Relaxed structures: P-3m1 HfS2(0001) on R-3 Te4O9(0001)

7 cells of HfS2(0001) on 1 of Te4O9(0001), with [41-50] along [11-20]; the film is strained by −3.2% and −3.2% in the plane and +3.2% along its normal. The learned potential PET-MAD placed the film on the substrate, for up to three pairs of terminations. DFT then relaxed up to 6 Å on each side of the interface, with the rest of the substrate held and the rest of the film rigid, and the same atoms of each slab alone.

The interface (28 Hf, 72 O, 56 S and 32 Te atoms), relaxed in r2SCAN+rVV10:
188
Lattice="9.2981 0 0 -4.649 8.0524 0 0 0 56" pbc="T T F"
O 1.53 0.21 7.43
O 8.354 1.224 7.434
O 4.066 6.623 7.432
Te 3.478 0.423 7.707
Te 7.194 2.804 7.71
Te 3.279 4.831 7.707
O -0.548 3.93 7.838
O 1.523 5.611 7.834
O -0.976 6.564 7.837
O 5.541 0.715 8.222
O 2.498 2.897 8.218
O 5.911 4.444 8.222
Te 0.001 0.003 8.553
Te 0.001 5.372 9.044
O 3.242 0.77 9.566
O 7.009 2.426 9.57
O 3.695 4.864 9.567
O 0.484 1.473 9.757
O -3.614 6.903 9.755
O 3.138 7.741 9.761
Te 6.106 0.572 10.039
Te 2.091 2.484 10.037
Te 5.755 5.006 10.04
O 0.901 4.12 10.175
O -1.53 5.22 10.178
O 0.635 6.774 10.178
O 4.01 1.288 12.323
O 6.178 2.829 12.323
O 3.759 3.936 12.323
Te -1.124 3.078 12.489
Te 2.545 5.54 12.489
Te -1.421 7.487 12.489
O 1.516 0.257 12.695
O 8.317 1.185 12.695
O 4.113 6.611 12.695
O 0.93 3.285 12.993
O -2.269 5.605 12.993
O 1.339 7.215 12.993
Te 4.649 2.684 13.44
Te 0 0 13.876
O -1.339 3.522 14.323
O 2.269 5.132 14.323
O -0.93 7.451 14.323
O 5.63 1.499 14.621
O 3.132 2.427 14.621
O 5.185 4.126 14.621
Te 1.421 3.25 14.826
Te -2.545 5.197 14.826
Te 1.124 7.658 14.826
O 0.639 1.396 14.993
O -3.759 6.801 14.993
O 3.12 7.908 14.993
O -0.639 3.972 17.136
O 1.529 5.513 17.136
O -0.89 6.62 17.136
Te 2.545 0.172 17.302
Te 7.877 2.118 17.302
Te 3.525 5.762 17.302
O 4.113 1.242 17.508
O 6.165 2.941 17.508
O 3.668 3.869 17.508
O 7.029 0.236 17.805
O 1.339 1.847 17.805
O 5.579 5.969 17.805
Te 0 5.368 18.252
Te 4.649 2.684 18.689
O -0.93 2.083 19.136
O 3.31 6.206 19.136
O -2.38 7.816 19.136
O 0.981 4.183 19.433
O -1.517 5.111 19.433
O 0.536 6.81 19.433
Te 1.124 2.29 19.639
Te -3.228 5.934 19.639
Te 2.104 7.881 19.639
O 5.539 1.433 19.805
O 3.12 2.539 19.805
O 5.288 4.08 19.805
O 1.53 0.141 21.969
O 8.414 1.261 21.97
O 4.002 6.663 21.97
Te 3.533 0.378 22.095
Te 7.207 2.876 22.096
Te 3.209 4.809 22.095
O -0.51 3.919 22.353
O 1.514 5.655 22.352
O -1.001 6.54 22.351
O 5.595 0.533 22.571
O 2.312 2.947 22.569
O 6.042 4.583 22.573
Te 0 0.004 23.095
Te 0.001 5.372 23.548
O 3.369 0.912 23.915
O 6.826 2.466 23.916
O 3.753 4.685 23.916
O 0.566 1.432 24.292
O -3.694 6.854 24.29
O 3.131 7.832 24.293
Te 6.027 0.549 24.417
Te 2.11 2.564 24.416
Te 5.812 4.953 24.419
O 0.905 4.125 24.661
O -1.531 5.214 24.659
O 0.629 6.777 24.66
S 4.657 2.762 27.53
S -1.321 3.908 27.541
S 2.004 5.066 27.537
S -0.662 7.371 27.538
S 7.332 0.466 27.562
S 1.328 1.598 27.566
S 5.311 6.231 27.56
Hf 3.332 1.223 29.041
Hf 6.654 2.386 29.038
Hf 0.672 3.537 29.022
Hf 3.985 4.682 29.034
Hf -1.98 5.827 29.018
Hf 1.33 6.979 29.017
Hf 0.008 0.078 29.077
S 5.325 0.845 30.519
S -0.656 2.007 30.532
S 2.663 3.145 30.519
S 5.981 4.301 30.518
S 0.007 5.449 30.514
S 3.316 6.592 30.529
S -2.64 7.74 30.531
S 7.315 0.47 33.497
S 1.338 1.62 33.497
S 4.659 2.77 33.497
S -1.319 3.921 33.497
S 2.002 5.071 33.497
S 5.323 6.221 33.497
S -0.654 7.372 33.497
Hf 0.011 0.088 34.989
Hf 3.332 1.239 34.989
Hf 6.652 2.389 34.989
Hf 0.675 3.539 34.989
Hf 3.996 4.69 34.989
Hf -1.982 5.84 34.989
Hf 1.339 6.99 34.989
S 5.322 0.854 36.481
S -0.655 2.005 36.481
S 2.666 3.155 36.481
S 5.987 4.305 36.481
S 0.009 5.455 36.481
S 3.33 6.606 36.481
S -2.647 7.756 36.481
S 7.315 0.47 39.572
S 1.338 1.62 39.572
S 4.659 2.77 39.572
S -1.319 3.921 39.572
S 2.002 5.071 39.572
S 5.323 6.221 39.572
S -0.654 7.372 39.572
Hf 0.011 0.088 41.063
Hf 3.332 1.239 41.063
Hf 6.652 2.389 41.063
Hf 0.675 3.539 41.063
Hf 3.996 4.69 41.063
Hf -1.982 5.84 41.063
Hf 1.339 6.99 41.063
S 5.322 0.854 42.556
S -0.655 2.005 42.556
S 2.666 3.155 42.556
S 5.987 4.305 42.556
S 0.009 5.455 42.556
S 3.33 6.606 42.556
S -2.647 7.756 42.556
S 7.322 0.471 45.561
S 1.344 1.621 45.561
S 4.665 2.772 45.561
S -1.312 3.922 45.561
S 2.008 5.072 45.561
S 5.329 6.222 45.561
S -0.648 7.373 45.561
Hf 0.023 0.085 47.047
Hf 3.343 1.235 47.047
Hf 6.664 2.385 47.047
Hf 0.687 3.536 47.047
Hf 4.008 4.686 47.047
Hf -1.97 5.836 47.047
Hf 1.351 6.987 47.047
S 5.331 0.853 48.539
S -0.647 2.004 48.539
S 2.674 3.154 48.539
S 5.995 4.304 48.539
S 0.017 5.455 48.539
S 3.338 6.605 48.539
S -2.639 7.755 48.539

The strained slab of P-3m1 HfS2(0001) alone (28 Hf and 56 S atoms), relaxed in r2SCAN+rVV10:
84
Lattice="9.2981 0 0 -4.649 8.0524 0 0 0 34.56" pbc="T T F"
S 7.315 0.479 6.757
S 1.337 1.631 6.756
S 4.658 2.782 6.756
S -1.318 3.932 6.756
S 2.001 5.083 6.757
S 5.323 6.233 6.756
S -0.653 7.383 6.756
Hf 0.012 0.092 8.248
Hf 3.332 1.243 8.246
Hf 6.655 2.393 8.246
Hf 0.677 3.545 8.248
Hf 3.997 4.694 8.247
Hf -1.98 5.845 8.247
Hf 1.34 6.995 8.251
S 5.322 0.866 9.735
S -0.655 2.016 9.735
S 2.665 3.166 9.735
S 5.987 4.316 9.733
S 0.009 5.465 9.736
S 3.331 6.617 9.735
S -2.649 7.766 9.734
S 7.315 0.486 12.763
S 1.338 1.637 12.763
S 4.659 2.787 12.763
S -1.319 3.937 12.763
S 2.002 5.088 12.763
S 5.323 6.238 12.763
S -0.655 7.388 12.763
Hf 0.011 0.105 14.255
Hf 3.331 1.255 14.255
Hf 6.652 2.405 14.255
Hf 0.675 3.556 14.255
Hf 3.996 4.706 14.255
Hf -1.982 5.856 14.255
Hf 1.339 7.007 14.255
S 5.322 0.871 15.747
S -0.655 2.021 15.747
S 2.666 3.171 15.747
S 5.986 4.322 15.747
S 0.009 5.472 15.747
S 3.33 6.622 15.747
S -2.648 7.773 15.747
S 7.315 0.486 18.837
S 1.338 1.637 18.837
S 4.659 2.787 18.837
S -1.319 3.937 18.837
S 2.002 5.088 18.837
S 5.323 6.238 18.837
S -0.655 7.388 18.837
Hf 0.011 0.105 20.329
Hf 3.331 1.255 20.329
Hf 6.652 2.405 20.329
Hf 0.675 3.556 20.329
Hf 3.996 4.706 20.329
Hf -1.982 5.856 20.329
Hf 1.339 7.007 20.329
S 5.322 0.871 21.821
S -0.655 2.021 21.821
S 2.666 3.171 21.821
S 5.986 4.322 21.821
S 0.009 5.472 21.821
S 3.33 6.622 21.821
S -2.648 7.773 21.821
S 7.322 0.487 24.827
S 1.344 1.638 24.827
S 4.665 2.788 24.827
S -1.313 3.938 24.827
S 2.008 5.089 24.827
S 5.329 6.239 24.827
S -0.648 7.389 24.827
Hf 0.022 0.101 26.313
Hf 3.343 1.252 26.313
Hf 6.664 2.402 26.313
Hf 0.687 3.552 26.313
Hf 4.007 4.702 26.313
Hf -1.97 5.853 26.313
Hf 1.351 7.003 26.313
S 5.33 0.87 27.804
S -0.647 2.02 27.804
S 2.674 3.171 27.804
S 5.995 4.321 27.804
S 0.017 5.471 27.804
S 3.338 6.622 27.804
S -2.639 7.772 27.804
